Relaxed surfaces of GdHg3 (P63/mmc)

Miller indices refer to the conventional cell with roughly a = 6.6 Å, c = 4.9 Å. A slab's termination, or an adsorbate's site, needn't be the most stable one. Unless it was free, the lattice is the bulk crystal's, which may come from another functional.

A (10-10) slab (4 Gd and 12 Hg atoms, net moment 28.6 μB), relaxed in PBEsol:
16
Lattice="4.9273 0 0 0 6.5654 0 0 0 24.8835" pbc="T T F"
Hg 1.232 1.573 7.774
Hg 1.232 4.992 7.774
Hg 3.695 3.283 8.379
Gd 3.695 0 8.882
Gd 1.232 3.283 10.344
Hg 1.232 0 10.837
Hg 3.695 1.766 11.507
Hg 3.695 4.8 11.507
Hg 1.232 1.766 13.376
Hg 1.232 4.8 13.376
Hg 3.695 0 14.047
Gd 3.695 3.283 14.54
Gd 1.232 0 16.001
Hg 1.232 3.283 16.504
Hg 3.695 1.573 17.11
Hg 3.695 4.992 17.11

A (11-20) slab (8 Gd and 24 Hg atoms, net moment 58.7 μB), relaxed in PBEsol:
32
Lattice="4.9273 0 0 0 11.3716 0 0 0 28.5579" pbc="T T F"
Hg 3.695 4.818 7.88
Hg 1.232 6.553 7.88
Hg 3.695 2.019 9.257
Hg 1.232 9.353 9.257
Gd 1.232 3.884 9.555
Gd 3.695 7.487 9.555
Hg 1.232 0.897 10.625
Hg 3.695 10.475 10.625
Hg 3.695 4.761 11.247
Hg 1.232 6.611 11.247
Gd 3.695 1.807 12.432
Gd 1.232 9.565 12.432
Hg 1.232 3.766 12.794
Hg 3.695 7.606 12.794
Hg 1.232 0.954 14.179
Hg 3.695 10.418 14.179
Hg 3.695 4.732 14.379
Hg 1.232 6.639 14.379
Hg 3.695 1.92 15.764
Hg 1.232 9.451 15.764
Gd 1.232 3.879 16.126
Gd 3.695 7.492 16.126
Hg 1.232 0.925 17.311
Hg 3.695 10.447 17.311
Hg 3.695 4.789 17.933
Hg 1.232 6.583 17.933
Gd 3.695 1.801 19.003
Gd 1.232 9.57 19.003
Hg 1.232 3.667 19.301
Hg 3.695 7.705 19.301
Hg 1.232 0.868 20.678
Hg 3.695 10.504 20.678

A (21-30) slab (10 Gd and 30 Hg atoms, net moment 73.6 μB), relaxed in PBEsol:
40
Lattice="4.9273 0 0 0 17.3703 0 0 0 27.5989" pbc="T T F"
Hg 1.232 17.352 7.926
Hg 3.695 15.638 8.178
Hg 1.232 3.022 8.764
Gd 3.695 1.227 9.391
Hg 1.232 6.217 9.84
Hg 3.695 4.429 9.894
Gd 1.232 14.936 9.947
Hg 3.695 13.07 10.222
Hg 1.232 9.237 10.982
Hg 1.232 0.584 11.223
Gd 3.695 7.351 11.361
Hg 3.695 16.126 11.433
Gd 1.232 3.784 11.761
Hg 1.232 12.331 11.821
Hg 3.695 10.524 12.17
Hg 3.695 1.969 12.479
Hg 1.232 15.4 13.149
Hg 1.232 6.751 13.207
Hg 3.695 4.867 13.381
Gd 3.695 13.527 13.457
Gd 1.232 10.048 14.142
Hg 1.232 1.337 14.218
Hg 3.695 8.174 14.45
Hg 3.695 16.823 14.392
Hg 1.232 4.235 15.119
Hg 1.232 13.05 15.429
Gd 3.695 2.42 15.838
Hg 3.695 11.243 15.778
Hg 1.232 7.448 16.166
Gd 1.232 16.223 16.238
Hg 3.695 5.619 16.376
Hg 3.695 14.337 16.617
Hg 1.232 10.504 17.377
Hg 1.232 1.775 17.705
Gd 3.695 8.638 17.652
Hg 3.695 17.357 17.759
Gd 1.232 4.977 18.208
Hg 3.695 3.182 18.835
Hg 1.232 7.936 19.421
Hg 3.695 6.222 19.673

A (30-31) slab (12 Gd and 36 Hg atoms, net moment 86.9 μB), relaxed in PBEsol with the first 16 atoms held:
48
Lattice="6.5654 0 0 3.2827 15.8376 0 0 0 25.1598" pbc="T T F"
Hg 3.283 9.418 11.228
Hg 4.9 12.053 11.241
Hg 8.23 12.053 11.241
Gd 6.565 9.409 11.253
Gd 3.283 6.429 12.138
Hg 1.618 3.784 12.15
Hg 4.948 3.784 12.15
Hg 6.565 6.419 12.163
Hg 1.618 0.814 13.009
Hg 4.948 0.814 13.009
Hg 3.283 14.017 12.997
Gd 6.565 14.007 13.022
Hg 4.948 8.383 13.919
Hg 8.183 8.383 13.919
Gd 3.283 11.028 13.907
Hg 6.565 11.018 13.932
Hg 3.283 0.028 7.649
Hg 1.632 2.679 7.786
Hg 4.933 2.679 7.786
Gd 6.565 0.03 7.893
Hg 3.283 12.824 8.42
Hg 4.877 10.241 8.64
Hg 8.253 10.241 8.64
Gd 6.565 12.96 8.642
Hg 3.283 4.802 9.321
Gd 6.565 4.71 9.542
Hg 1.654 7.363 9.464
Hg 4.912 7.363 9.464
Gd 3.283 1.847 10.323
Hg 4.949 14.956 10.379
Hg 8.181 14.956 10.379
Hg 6.565 1.719 10.503
Hg 6.565 2.879 14.657
Gd 3.283 2.752 14.837
Hg 1.667 5.48 14.781
Hg 4.899 5.48 14.781
Gd 3.283 15.726 15.618
Hg 4.936 13.073 15.695
Hg 8.194 13.073 15.695
Hg 6.565 15.635 15.839
Gd 3.283 7.476 16.517
Hg 4.971 10.196 16.52
Hg 8.16 10.196 16.52
Hg 6.565 7.612 16.74
Gd 6.565 4.569 17.267
Hg 1.632 1.92 17.374
Hg 4.933 1.92 17.374
Hg 3.283 4.571 17.511
